Relaxed structures from a DFT study of an O vacancy near the interface of GeO2 on Ge(001)

They can include metastable forms and reference structures, such as a clean host or a free molecule. Learned potentials proposed many of the starting structures, and made any amorphous part.

A periodic cell (Ge248H12O125), relaxed in HSE06:
385
Lattice="11.3532 11.3532 0 -11.3532 11.3532 0 0.4811 -0.3806 28.5721" pbc="T T T"
H 4.345 9.302 0.043
O -3.099 13.25 0.008
H -7.033 9.307 0.068
O 5 16.205 0.141
O 4.91 5.071 0.153
O 5.878 11.762 0.518
O -5.584 11.904 0.547
O -2.766 8.237 0.797
O -8.178 14.219 0.811
O 3.164 14.179 0.839
O -2.706 19.597 0.779
H -0.196 5.431 1.013
H -0.183 16.749 1.009
Ge 2.031 7.42 1.291
Ge -1.579 9.473 1.316
Ge -4.155 12.661 1.302
Ge 7.206 12.658 1.288
Ge 2.035 18.78 1.315
Ge -9.359 13.035 1.429
Ge 1.994 12.983 1.442
Ge -1.552 20.833 1.373
Ge -1.167 4.364 1.524
Ge -7.49 9.175 1.506
Ge 3.873 9.165 1.48
Ge -7.078 15.443 1.488
Ge 4.278 15.377 1.524
Ge -1.158 15.7 1.544
Ge -3.891 7.115 1.647
Ge -3.869 18.49 1.605
Ge 0.184 2.754 2.748
Ge 0.198 8.383 2.662
Ge -8.297 11.193 2.707
Ge -2.76 11.165 2.666
Ge 3.063 11.162 2.722
Ge 8.612 11.191 2.678
Ge 0.212 19.734 2.703
Ge 2.929 5.639 2.775
Ge 5.757 8.356 2.837
Ge 0.184 14.076 2.75
Ge 5.909 14.097 2.805
Ge -5.433 14.156 2.771
Ge 2.94 16.978 2.767
Ge -5.611 8.351 2.86
Ge -2.614 5.587 3.02
Ge -2.612 16.956 3.006
Ge -6.849 12.629 4.135
Ge -1.285 12.599 4.082
Ge 10.086 12.617 4.091
Ge 1.539 4.196 4.203
Ge -4.168 9.846 4.186
Ge -9.819 9.888 4.159
Ge 1.522 9.867 4.15
Ge 7.189 9.855 4.177
Ge 4.496 12.591 4.167
Ge 1.544 15.529 4.193
Ge -4.097 4.14 4.291
Ge 4.412 6.913 4.266
Ge -1.139 7.032 4.267
Ge -4.093 15.517 4.286
Ge 4.402 18.257 4.277
Ge -1.138 18.38 4.279
Ge -8.328 14.08 5.529
Ge 3.023 14.068 5.535
Ge -2.637 2.685 5.599
Ge -8.383 8.423 5.584
Ge -2.678 8.442 5.577
Ge 2.97 8.418 5.58
Ge 0.109 11.245 5.592
Ge -11.237 11.255 5.601
Ge -2.642 14.04 5.588
Ge -2.676 19.802 5.576
Ge 0.196 5.579 5.697
Ge 5.859 11.243 5.674
Ge -5.501 11.263 5.653
Ge -5.533 16.892 5.698
Ge 0.201 16.918 5.692
Ge 5.819 16.88 5.699
Ge -1.252 4.132 7.038
Ge -4.083 7.007 7.008
Ge -6.948 9.825 7.016
Ge -1.29 9.839 7.043
Ge 4.401 9.814 7.025
Ge -9.777 12.687 6.967
Ge 1.567 12.677 6.964
Ge -1.253 15.479 7.033
Ge -4.082 18.368 7.009
Ge -1.288 21.197 7.044
Ge 1.612 7.001 7.073
Ge -4.063 12.664 7.051
Ge 7.294 12.658 7.058
Ge 4.397 15.449 7.061
Ge -6.955 15.457 7.058
Ge 1.609 18.353 7.069
Ge 0.184 2.725 8.446
Ge -2.685 5.575 8.42
Ge -5.508 8.412 8.437
Ge 0.143 8.407 8.448
Ge 5.843 8.408 8.447
Ge -8.376 11.26 8.4
Ge 2.973 11.257 8.4
Ge 0.18 14.074 8.445
Ge -2.684 16.929 8.415
Ge 0.142 19.759 8.447
Ge 3.011 5.558 8.486
Ge 8.68 11.249 8.503
Ge -2.676 11.25 8.495
Ge -5.506 14.065 8.46
Ge 5.848 14.061 8.463
Ge 3.01 16.911 8.482
Ge -4.097 4.173 9.842
Ge -9.771 9.834 9.828
Ge 1.582 9.832 9.831
Ge -6.96 12.652 9.845
Ge 4.39 12.651 9.844
Ge -4.098 15.529 9.84
Ge -1.227 1.317 9.889
Ge 1.579 4.136 9.896
Ge -6.906 6.986 9.876
Ge -1.28 6.977 9.862
Ge 4.447 6.983 9.883
Ge -4.115 9.826 9.893
Ge 7.238 9.826 9.897
Ge -1.231 12.668 9.887
Ge 1.576 15.489 9.892
Ge -1.281 18.33 9.861
Ge -2.659 14.14 11.249
Ge 0.194 -0.132 11.283
Ge 3.016 2.712 11.312
Ge -2.659 2.786 11.252
Ge -5.51 5.549 11.299
Ge 5.843 5.547 11.302
Ge 0.139 5.565 11.284
Ge -8.341 8.436 11.256
Ge -2.692 8.392 11.302
Ge 3.012 8.436 11.26
Ge 8.662 8.391 11.304
Ge -5.579 11.239 11.284
Ge 0.192 11.221 11.282
Ge 5.772 11.239 11.284
Ge 3.014 14.068 11.307
Ge 0.139 16.918 11.283
Ge 1.588 7.003 12.636
Ge -4.154 12.744 12.577
Ge 7.195 12.745 12.578
Ge 1.588 18.359 12.633
Ge 1.625 1.248 12.723
Ge 4.421 4.147 12.741
Ge -1.256 4.161 12.742
Ge -4.124 6.972 12.724
Ge 7.23 6.972 12.726
Ge -1.223 9.801 12.688
Ge 10.13 9.803 12.689
Ge 1.623 12.605 12.717
Ge -1.258 15.513 12.741
Ge 4.42 15.502 12.737
Ge -6.98 9.836 12.764
Ge 4.373 9.838 12.765
Ge -2.727 11.317 13.89
Ge 8.621 11.318 13.891
Ge 0.215 2.686 14.082
Ge 2.961 5.602 14.093
Ge -5.583 8.368 14.146
Ge 0.229 8.376 14.125
Ge 5.771 8.371 14.146
Ge 0.213 14.037 14.081
Ge 2.962 16.958 14.087
Ge 0.233 19.731 14.126
Ge -2.686 5.6 14.158
Ge -5.506 14.067 14.15
Ge 5.842 14.068 14.15
Ge -2.687 16.953 14.159
Ge -8.366 11.23 14.285
Ge 2.985 11.238 14.279
Ge -4.056 9.868 15.307
Ge 7.294 9.87 15.313
Ge -1.294 12.608 15.375
Ge 10.057 12.612 15.37
Ge 1.611 4.123 15.495
Ge 1.611 15.481 15.485
Ge -1.189 18.326 15.55
Ge -4.106 4.168 15.56
Ge -1.189 6.969 15.555
Ge 4.264 7.03 15.619
Ge -4.104 15.52 15.563
Ge 4.26 18.382 15.621
Ge 1.542 9.775 15.715
Ge -6.844 12.619 15.656
Ge 4.501 12.624 15.66
Ge 1.544 21.12 15.729
Ge -2.201 8.952 16.562
Ge 9.155 8.956 16.561
Ge -0.47 10.773 16.727
Ge 10.884 10.78 16.723
Ge -2.416 2.892 16.782
Ge -2.414 14.242 16.784
Ge 3.321 3.041 16.921
Ge -0.019 5.271 16.89
Ge 5.632 5.462 16.882
Ge -5.338 11.129 16.904
Ge 6.011 11.136 16.907
Ge 3.309 14.401 16.924
Ge -0.017 16.628 16.88
Ge 5.628 16.812 16.879
O -1.272 4.106 17.317
Ge 2.934 8.401 17.276
O -1.266 15.458 17.303
Ge 2.929 19.735 17.298
O 4.485 4.253 17.502
O 4.484 15.604 17.506
H -4.446 11.972 17.816
H 6.906 11.984 17.809
H 0.58 5.639 18.228
O -4.974 6.413 18.178
O 6.382 6.415 18.181
O -2.949 8.808 18.17
O 8.42 8.805 18.173
H 0.587 16.993 18.215
O -2.883 13.521 18.332
O 8.45 13.518 18.322
O 2.534 2.47 18.398
Ge -6.663 9.715 18.388
Ge 4.683 9.725 18.39
O -0.502 11.48 18.363
O 10.837 11.5 18.356
O 2.496 13.853 18.397
O 2.071 7.436 18.561
O 2.095 18.745 18.591
O -0.689 7.496 19.337
O -7.385 11.071 19.265
O 3.933 11.066 19.267
O -0.684 18.815 19.343
O -5.841 8.724 19.612
O 5.5 8.724 19.608
O -4.606 15.252 19.561
O 6.753 15.262 19.575
O 1.111 21.03 19.633
Ge -4.997 7.207 19.735
Ge 6.356 7.213 19.738
Ge -2.167 8.396 19.666
Ge -2.152 19.736 19.666
Ge 0.947 7.969 19.803
O 1.101 9.702 19.753
Ge -3.096 14.383 19.824
Ge 8.245 14.361 19.825
Ge 0.949 19.305 19.806
Ge -0.269 10.773 19.929
Ge 11.115 10.754 19.897
Ge 2.629 2.957 20.068
Ge 2.593 14.333 20.069
O -1.706 3.953 20.216
O -1.717 15.372 20.19
O 3.855 4.174 20.274
O 3.852 15.513 20.276
O -3.401 7.459 20.438
O 7.95 7.473 20.442
O 1.124 3.697 20.502
O -1.652 9.847 20.499
O 9.741 9.831 20.492
O 1.117 15.137 20.503
Ge -5.841 15.755 20.709
Ge 5.504 15.76 20.711
O -5.717 6.13 20.921
O 5.651 6.124 20.924
Ge -7.345 11.573 20.919
Ge 3.946 11.583 20.917
O 0.268 0.629 20.982
O 0.161 12.052 20.99
O -8.405 12.935 21.08
O 2.865 12.933 21.064
O 8.007 13.237 21.13
O -3.302 13.269 21.145
Ge -0.39 3.803 21.348
O -5.718 12.028 21.346
O 5.57 12.054 21.339
Ge -0.406 15.265 21.333
O 1.22 7.471 21.45
O 1.178 18.932 21.495
O -7.831 10.231 21.905
O 3.478 10.248 21.92
Ge -4.759 13.262 22.106
Ge 6.554 13.265 22.096
O -0.437 5.294 22.202
O -5.464 14.861 22.16
O 5.869 14.871 22.168
O -0.482 16.763 22.177
O 5.626 8.384 22.545
O -0.682 2.593 22.564
O -5.693 8.388 22.585
O -0.691 14.085 22.573
Ge 0.025 1.006 22.663
Ge -0.118 12.449 22.663
Ge 0.404 6.675 22.785
Ge 0.357 18.117 22.825
Ge -6.925 9.497 23.192
Ge 4.412 9.493 23.175
O 10.369 11.125 23.326
O -1.27 11.324 23.269
O 1.463 1.045 23.639
O -0.948 7.508 23.571
O -3.674 17.764 23.649
O 3.441 3.018 23.66
O -3.689 6.389 23.708
Ge 6.085 7.147 23.724
O 1.268 12.395 23.718
O -4.352 12.882 23.739
O 6.982 12.882 23.722
O 3.331 14.297 23.666
O -0.974 18.944 23.654
Ge -5.273 7.148 23.768
O 1.68 6.288 23.913
O 1.65 17.679 23.922
O 4.634 6.138 23.956
O 4.621 17.496 23.962
H 3.948 3.723 24.072
O -8.118 8.646 24.137
O 3.238 8.634 24.135
O -6.291 10.818 24.135
O 5.074 10.803 24.119
H 3.856 14.996 24.067
O 7.985 10.35 24.454
Ge 2.159 2.324 24.597
Ge -2.149 6.704 24.588
Ge 3.171 6.947 24.562
O -3.413 10.374 24.65
Ge 6.613 11.426 24.59
Ge -4.774 11.466 24.65
Ge 2.048 13.653 24.643
Ge 3.155 18.311 24.564
Ge -2.235 18.216 24.692
O 0.936 3.53 24.871
Ge 9.574 11.001 24.875
Ge -1.805 11.065 24.915
O 0.909 14.945 24.934
O -1.349 5.251 25.142
O 6.086 8.199 25.131
O -5.348 8.206 25.168
O -1.408 16.77 25.314
O -0.861 9.781 25.598
H 9.55 12.313 25.634
O 10.225 9.68 25.822
H -1.815 12.329 25.751
Ge -0.138 4.31 25.981
O -2.647 7.639 25.99
O 2.772 12.899 26.043
O -8.504 12.964 26.032
Ge -0.181 15.737 26.028
O 3.081 6.693 26.288
Ge 7.363 7.962 26.304
O 6.553 11.927 26.258
O -4.962 12.023 26.293
O 3.075 18.059 26.293
O -9.819 10.415 26.354
Ge -4.28 8.003 26.513
O 1.728 10.197 26.462
O -0.985 3.008 26.797
O -1.02 14.409 26.809
O 0.488 7.746 26.95
Ge 0.213 9.459 26.905
O 6.749 6.489 27.048
Ge -8.713 11.572 27.04
O 0.536 19.171 26.964
Ge 0.174 20.864 26.958
Ge 2.727 11.486 27.051
O 0.847 5.107 27.193
O 0.821 16.516 27.241
O -4.947 6.59 27.273
O 4.286 10.745 27.344
Ge 1.74 6.613 27.434
O 7.029 9.336 27.379
O -7.207 10.751 27.4
O -4.499 9.44 27.477
Ge 6.036 10.804 27.479
Ge -5.464 10.918 27.532
Ge 1.752 17.999 27.46
O -3.259 4.312 27.684
O -3.403 15.436 27.845
Ge -2.002 3.207 28.218
Ge -1.997 14.492 28.268
Ge -4.405 5.406 28.439
O -0.494 9.917 28.442
Ge -4.382 16.772 28.402
O 1.88 11.926 28.512
O -9.542 12.036 28.499
O 8.629 12.984 28.541
O -0.396 21.305 28.547

A periodic cell (Ge248H12O125, charge -1, net moment 1 μB), relaxed in HSE06:
385
Lattice="11.3532 11.3532 0 -11.3532 11.3532 0 0.4811 -0.3806 28.5721" pbc="T T T"
H 4.311 9.273 0.047
O 8.158 13.396 0.005
H -7.014 9.308 0.081
O -6.362 16.229 0.129
O 4.995 16.208 0.151
O -5.567 11.917 0.556
O 5.754 12.006 0.597
O -2.786 8.242 0.825
O -8.194 14.191 0.846
O -2.735 19.59 0.81
O 3.131 14.21 0.867
H -0.181 16.789 1.042
H -0.194 5.457 1.057
Ge 2.004 7.428 1.307
Ge -1.602 9.48 1.341
Ge -4.157 12.715 1.299
Ge 7.19 12.727 1.326
Ge 2.021 18.776 1.294
Ge -9.381 13.012 1.445
Ge -1.576 20.831 1.357
Ge -1.169 4.382 1.542
Ge -7.5 9.168 1.507
Ge 3.841 9.166 1.48
Ge 1.939 13.026 1.454
Ge -7.076 15.404 1.509
Ge 4.268 15.39 1.538
Ge -1.171 15.726 1.524
Ge -3.913 18.47 1.595
Ge -3.908 7.116 1.671
Ge 0.183 8.394 2.681
Ge -8.307 11.18 2.719
Ge -2.766 11.201 2.663
Ge 3.038 11.181 2.693
Ge 8.588 11.196 2.661
Ge 0.199 19.737 2.688
Ge 0.169 2.751 2.755
Ge 2.929 5.64 2.76
Ge 5.734 8.359 2.831
Ge -5.448 14.143 2.818
Ge 0.157 14.117 2.772
Ge 5.906 14.145 2.849
Ge 2.931 16.998 2.772
Ge -5.624 8.362 2.875
Ge -2.622 5.595 3.041
Ge -2.635 16.96 2.997
Ge 1.515 9.888 4.149
Ge -1.293 12.62 4.096
Ge 10.063 12.615 4.087
Ge 1.541 4.194 4.195
Ge -9.834 9.88 4.161
Ge -4.174 9.869 4.182
Ge 7.171 9.858 4.167
Ge -6.863 12.612 4.157
Ge 4.476 12.604 4.155
Ge 1.535 15.554 4.205
Ge -4.104 4.17 4.331
Ge 4.401 6.917 4.264
Ge -1.147 7.042 4.282
Ge -4.096 15.522 4.301
Ge 4.391 18.267 4.291
Ge -1.154 18.382 4.266
Ge -8.336 14.08 5.534
Ge 3.013 14.079 5.535
Ge -2.644 2.689 5.607
Ge -8.396 8.428 5.596
Ge 2.96 8.426 5.574
Ge -2.685 8.46 5.58
Ge 0.104 11.258 5.597
Ge -2.651 14.048 5.604
Ge -2.687 19.808 5.565
Ge 0.103 22.611 5.596
Ge 0.198 5.58 5.694
Ge -5.507 11.26 5.671
Ge 5.843 11.252 5.661
Ge -5.543 16.899 5.7
Ge 0.187 16.937 5.698
Ge 5.808 16.905 5.724
Ge -1.252 4.134 7.037
Ge -4.086 7.027 7.02
Ge -6.955 9.823 7.028
Ge -1.293 9.85 7.047
Ge 4.396 9.818 7.019
Ge 10.055 9.845 7.039
Ge -9.787 12.687 6.965
Ge 1.563 12.688 6.968
Ge -1.256 15.487 7.04
Ge -4.087 18.374 7.006
Ge 1.609 7.007 7.071
Ge -4.07 12.668 7.061
Ge 7.281 12.659 7.054
Ge -6.959 15.459 7.059
Ge 4.388 15.455 7.067
Ge 1.598 18.36 7.08
Ge 0.182 2.728 8.446
Ge -2.685 5.581 8.417
Ge 0.141 8.411 8.447
Ge 5.84 8.414 8.442
Ge -8.383 11.265 8.402
Ge 2.972 11.261 8.398
Ge -2.689 16.936 8.416
Ge 3.009 5.563 8.483
Ge -5.512 8.419 8.452
Ge -2.678 11.255 8.502
Ge 8.673 11.251 8.498
Ge -5.512 14.071 8.465
Ge 0.179 14.081 8.45
Ge 5.843 14.064 8.463
Ge 3.003 16.915 8.488
Ge 0.133 19.767 8.451
Ge -4.096 4.175 9.838
Ge -9.775 9.836 9.83
Ge 1.583 9.835 9.829
Ge -6.965 12.657 9.845
Ge 4.39 12.651 9.845
Ge -4.098 15.533 9.842
Ge -1.228 1.316 9.882
Ge 1.578 4.141 9.893
Ge -6.908 6.986 9.88
Ge -1.278 6.979 9.86
Ge 4.449 6.986 9.879
Ge -4.114 9.831 9.901
Ge 7.236 9.826 9.896
Ge -1.229 12.672 9.89
Ge 1.575 15.492 9.899
Ge -1.285 18.334 9.864
Ge -2.653 2.786 11.245
Ge 0.191 -0.13 11.283
Ge 3.013 2.719 11.309
Ge -5.508 5.549 11.297
Ge 0.141 5.567 11.283
Ge 5.845 5.552 11.303
Ge -8.342 8.438 11.257
Ge -2.687 8.392 11.302
Ge 3.015 8.437 11.257
Ge 8.66 8.395 11.307
Ge -5.58 11.245 11.282
Ge 0.195 11.223 11.282
Ge 5.774 11.239 11.283
Ge -2.657 14.144 11.25
Ge 3.016 14.067 11.31
Ge 0.137 16.921 11.285
Ge 1.592 7.004 12.633
Ge -4.151 12.744 12.574
Ge 7.209 12.739 12.571
Ge 1.59 18.358 12.633
Ge 1.623 1.254 12.718
Ge 4.422 4.149 12.737
Ge -1.253 4.158 12.739
Ge -4.116 6.968 12.72
Ge 7.234 6.972 12.73
Ge -1.216 9.8 12.688
Ge 10.132 9.803 12.692
Ge 1.625 12.604 12.72
Ge -1.254 15.514 12.744
Ge 4.426 15.499 12.735
Ge -6.977 9.84 12.758
Ge 4.378 9.835 12.763
Ge -2.723 11.314 13.886
Ge 8.628 11.316 13.899
Ge 0.213 2.683 14.086
Ge 2.964 5.603 14.089
Ge -5.572 8.37 14.132
Ge 0.241 8.377 14.127
Ge 5.778 8.371 14.15
Ge 0.217 14.038 14.086
Ge -5.502 14.068 14.14
Ge 5.862 14.065 14.135
Ge 2.964 16.953 14.084
Ge 0.237 19.731 14.126
Ge -2.68 5.594 14.156
Ge -2.679 16.954 14.162
Ge -8.363 11.239 14.272
Ge 2.99 11.232 14.276
Ge -4.048 9.863 15.304
Ge 7.307 9.863 15.321
Ge -1.291 12.603 15.371
Ge 10.061 12.609 15.384
Ge 1.617 4.121 15.49
Ge -1.179 6.963 15.547
Ge 1.621 15.475 15.494
Ge -4.093 4.157 15.561
Ge 4.269 7.026 15.617
Ge -6.836 12.62 15.644
Ge 4.526 12.616 15.631
Ge -4.101 15.514 15.554
Ge -1.176 18.32 15.557
Ge 4.277 18.383 15.596
Ge 1.556 9.77 15.727
Ge 1.552 21.134 15.711
Ge -2.192 8.941 16.556
Ge 9.169 8.948 16.572
Ge -0.467 10.766 16.722
Ge 10.894 10.775 16.732
Ge -2.41 2.885 16.806
Ge -2.42 14.23 16.779
Ge 3.329 3.038 16.913
Ge -0.01 5.267 16.887
Ge 5.64 5.457 16.87
Ge -5.328 11.133 16.893
Ge 6.019 11.135 16.904
Ge 3.345 14.383 16.895
Ge -0.011 16.616 16.892
Ge 5.638 16.811 16.86
Ge 2.957 19.753 17.247
O -1.263 4.105 17.32
Ge 2.952 8.393 17.288
O -1.269 15.447 17.285
O 4.488 4.254 17.497
O 4.49 15.609 17.489
H -4.431 11.983 17.791
H 6.912 11.991 17.801
O -4.956 6.414 18.149
O 6.412 6.421 18.143
H 0.596 5.64 18.219
O -2.923 8.782 18.168
O 8.45 8.794 18.185
H 0.575 16.964 18.239
O -2.905 13.509 18.321
O 2.539 2.45 18.379
Ge -6.649 9.719 18.375
Ge 4.709 9.717 18.398
O -0.534 11.469 18.358
O 10.842 11.485 18.367
O 8.467 13.518 18.352
O 2.597 13.748 18.358
O 2.097 18.757 18.497
O 2.092 7.414 18.565
O 3.967 11.041 19.291
O -7.378 11.065 19.257
O -0.641 18.816 19.335
O -0.669 7.454 19.352
O -5.825 8.72 19.59
O 5.562 8.726 19.592
O -4.613 15.248 19.554
O 6.751 15.257 19.571
O 1.131 21.034 19.636
Ge -4.995 7.194 19.714
Ge 6.385 7.196 19.716
Ge -2.15 8.356 19.666
O 1.099 9.685 19.686
Ge -2.12 19.705 19.678
Ge 0.965 7.954 19.804
Ge -3.111 14.368 19.819
Ge 1.005 19.299 19.77
Ge -0.27 10.746 19.914
Ge 11.119 10.736 19.911
Ge 8.244 14.368 19.853
Ge 2.619 14.256 20.026
Ge 2.616 2.936 20.052
O -1.718 3.986 20.227
O -1.72 15.335 20.168
O 3.845 4.143 20.266
O 1.092 15.001 20.335
O 3.845 15.468 20.265
O 1.108 3.693 20.448
O -3.399 7.428 20.425
O 7.982 7.415 20.42
O -1.637 9.807 20.499
O 9.751 9.806 20.503
Ge 5.493 15.748 20.701
Ge -5.854 15.759 20.696
O -5.75 6.124 20.879
O 5.601 6.13 20.859
Ge -7.358 11.563 20.914
Ge 3.98 11.551 20.948
O 0.229 0.627 20.998
O 0.177 12.01 20.979
O -8.446 12.906 21.061
O 2.871 12.883 21.057
O -3.325 13.26 21.144
O 8.018 13.268 21.18
Ge -0.38 3.84 21.334
O -5.741 12.042 21.345
O 5.594 12.078 21.34
Ge -0.366 15.216 21.261
O 1.368 18.855 21.402
O 1.251 7.518 21.465
O -7.821 10.209 21.894
O 3.522 10.215 21.942
O -0.335 16.75 22
Ge -4.781 13.275 22.107
Ge 6.555 13.281 22.14
O -0.391 5.342 22.169
O -5.484 14.873 22.152
O 5.878 14.896 22.173
O -0.623 14.069 22.54
O -0.653 2.649 22.568
O -5.653 8.393 22.584
O 5.657 8.385 22.614
Ge -0.032 1.027 22.672
Ge -0.077 12.426 22.651
Ge 0.489 18.071 22.735
Ge 0.462 6.695 22.804
Ge -6.909 9.482 23.181
Ge 4.445 9.484 23.233
O 10.223 11.229 23.323
O -1.25 11.327 23.267
O -0.812 18.931 23.494
O -0.887 7.522 23.607
O 3.437 14.182 23.619
O -3.642 17.772 23.636
O 1.394 1.016 23.672
O 3.429 2.941 23.652
O -3.627 6.422 23.703
O 1.318 12.338 23.688
O -4.382 12.899 23.741
Ge -5.215 7.167 23.778
Ge 6.171 7.187 23.837
O 6.948 12.921 23.776
O 1.786 17.576 23.815
O 1.74 6.283 23.913
H 3.923 3.67 24.04
O 4.69 6.171 24.031
H 3.933 14.916 23.991
O 4.711 17.486 23.983
O -8.083 8.611 24.125
O -6.299 10.814 24.128
O 5.045 10.848 24.143
O 3.239 8.651 24.181
Ge 3.21 18.269 24.542
Ge 2.142 2.283 24.608
Ge -2.101 6.718 24.606
Ge 3.221 6.959 24.599
O -3.417 10.395 24.622
O 7.942 10.44 24.617
Ge -4.786 11.472 24.643
Ge 2.124 13.596 24.594
Ge 6.553 11.488 24.688
Ge -2.083 18.237 24.662
O 0.97 3.532 24.907
Ge -1.813 11.087 24.904
Ge 9.558 11.055 24.932
O 1.025 14.893 24.904
O -1.318 5.247 25.134
O -1.203 16.665 25.053
O -5.293 8.229 25.174
O 6.127 8.272 25.206
O -0.912 9.787 25.616
O 10.303 9.703 25.747
H 9.615 12.34 25.733
H -1.822 12.355 25.733
Ge -0.121 4.312 25.998
O -2.618 7.618 26.026
O -8.517 12.918 26.039
O 2.808 12.887 26.029
Ge -0.108 15.688 25.952
O 3.064 6.709 26.325
O -4.96 12.022 26.291
O 6.372 12.035 26.329
O 3.088 18.054 26.275
O -9.756 10.325 26.399
Ge -4.25 8.01 26.534
Ge 7.326 8.062 26.526
O 1.656 10.25 26.507
O -0.981 3.02 26.815
O -0.959 14.382 26.786
Ge 0.161 9.469 26.922
Ge 0.177 20.823 26.938
O 0.461 7.76 26.966
O 0.517 19.125 26.968
Ge -8.703 11.534 27.062
Ge 2.611 11.561 27.115
O 0.832 5.122 27.224
O 6.462 6.575 27.154
O 0.864 16.463 27.213
O -4.946 6.613 27.297
O -7.182 10.75 27.432
Ge 1.754 17.962 27.427
Ge 1.721 6.634 27.452
O -4.465 9.453 27.492
Ge -5.442 10.924 27.543
O 6.711 9.433 27.589
O 4.127 10.865 27.589
Ge 5.877 10.945 27.596
O -3.255 4.338 27.693
O -3.255 15.649 27.69
Ge -1.998 3.234 28.232
Ge -1.979 14.568 28.2
Ge -4.42 16.788 28.354
Ge -4.414 5.416 28.454
O -0.542 9.923 28.46
O -9.548 12.011 28.51
O 1.715 12.092 28.519
O -0.43 21.279 28.514
O -2.702 12.99 28.551
